Relaxed surfaces of CdInAsTe (R3m)

Miller indices refer to the conventional cell with roughly a = 4.4 Å, c = 22.2 Å. A slab's termination, or an adsorbate's site, needn't be the most stable one. Unless it was free, the lattice is the bulk crystal's, which may come from another functional.

A (11-20) slab (7 As, 7 Cd, 7 In and 7 Te atoms), relaxed in r2SCAN+rVV10:
28
Lattice="7.6448 0 0 2.5483 7.386 0 0 0 27.6213" pbc="T T F"
Te 5.111 6.166 6.794
As 7.75 2.76 7.046
Cd 0.296 0.236 7.578
In 5.419 3.568 7.838
Cd 6.26 7.25 9.144
Te 8.866 6.203 9.342
In 1.183 3.346 9.375
As 3.711 2.489 9.487
Te 5.055 6.148 11.509
As 7.596 2.571 11.612
Cd 10.138 7.34 11.588
In 5.034 3.282 11.665
As 3.725 2.494 13.811
In 1.203 3.336 13.811
Te 8.875 6.183 13.811
Cd 6.272 7.251 13.811
As 7.596 2.571 16.009
In 5.034 3.282 15.956
Cd 10.138 7.34 16.033
Te 5.055 6.148 16.112
As 3.711 2.489 18.135
In 1.183 3.346 18.247
Te 8.866 6.203 18.279
Cd 6.26 7.25 18.477
In 5.419 3.568 19.784
Cd 0.296 0.236 20.043
As 7.75 2.76 20.575
Te 5.111 6.166 20.827

A (01-18) slab (7 As, 7 Cd, 7 In and 7 Te atoms), relaxed in r2SCAN+rVV10 with the first 12 atoms held:
28
Lattice="4.4138 0 0 0 12.5878 0 0 0 28.0919" pbc="T T F"
In 0 0.116 11.676
Te 2.207 4.881 11.736
As 2.207 11.221 11.801
Cd 0 6.595 11.931
In 2.207 9.609 13.919
Te 0 1.785 13.979
As 0 8.126 14.044
Cd 2.207 3.5 14.173
In 0 6.514 16.161
Te 2.207 11.278 16.222
As 2.207 5.031 16.287
Cd 0 0.404 16.416
Te 2.207 11.066 6.9
As 2.207 4.617 7.23
Cd 0 12.47 7.752
In 0 5.837 7.962
In 2.207 3.154 9.443
Te 0 8.13 9.538
Cd 2.207 9.948 9.472
As 0 1.708 9.583
In 2.207 3.445 18.428
As 0 2.008 18.451
Te 0 8.201 18.488
Cd 2.207 10.001 18.796
In 0 0.044 20.188
Cd 0 6.105 20.245
Te 2.207 4.656 21.018
As 2.207 11.451 20.968

A (01-15) slab (5 As, 5 Cd, 5 In and 5 Te atoms), relaxed in r2SCAN+rVV10 with the first 8 atoms held:
20
Lattice="4.4138 0 0 2.2069 9.7539 0 0 0 27.6624" pbc="T T F"
In 4.414 0.882 11.326
As 4.414 9.222 11.789
Cd 2.207 4.749 12.979
Te 4.414 3.036 13.184
In 4.414 8.139 14.221
As 2.207 6.725 14.683
Cd 4.414 2.252 15.873
Te 2.207 0.539 16.079
Te 4.414 7.968 6.989
Cd 2.207 9.498 7.522
As 4.414 1.981 8.842
In 2.207 3.316 9.119
Cd 4.414 7.535 9.784
Te 2.207 5.78 10.286
In 2.207 5.799 17.229
As 4.414 4.344 17.41
Cd 4.414 9.393 18.903
Te 2.207 7.649 19.284
In 4.414 2.707 19.487
As 2.207 1.748 20.485

A (01-12) slab (8 As, 8 Cd, 8 In and 8 Te atoms), relaxed in r2SCAN+rVV10 with the first 12 atoms held:
32
Lattice="7.8133 0 0 0 8.8275 0 0 0 28.8336" pbc="T T F"
Te 3.79 2.207 11.731
Te 3.79 6.621 11.731
As 7.772 0 11.757
As 7.772 4.414 11.757
In 7.667 0 14.417
In 7.667 4.414 14.417
Cd 4.058 2.207 14.519
Cd 4.058 6.621 14.519
Te 2.543 0 15.345
Te 2.543 4.414 15.345
As 6.525 2.207 15.371
As 6.525 6.621 15.371
Te 5.015 0 7.94
Te 4.853 4.414 7.944
Cd 6.653 2.321 7.963
Cd 6.653 6.507 7.963
In 2.039 0 8.108
As 1.411 2.485 8.19
As 1.411 6.343 8.19
Cd 5.305 4.414 10.73
Cd 5.308 0 10.798
In 1.097 2.219 10.801
In 1.097 6.609 10.801
In 6.338 2.002 17.96
In 6.338 6.826 17.96
Cd 3.025 0 18.112
Cd 2.594 4.414 18.183
As 5.268 4.414 18.696
As 5.302 0 19.316
Te 1.169 2.173 19.287
Te 1.169 6.654 19.287
In 7.418 4.414 20.209
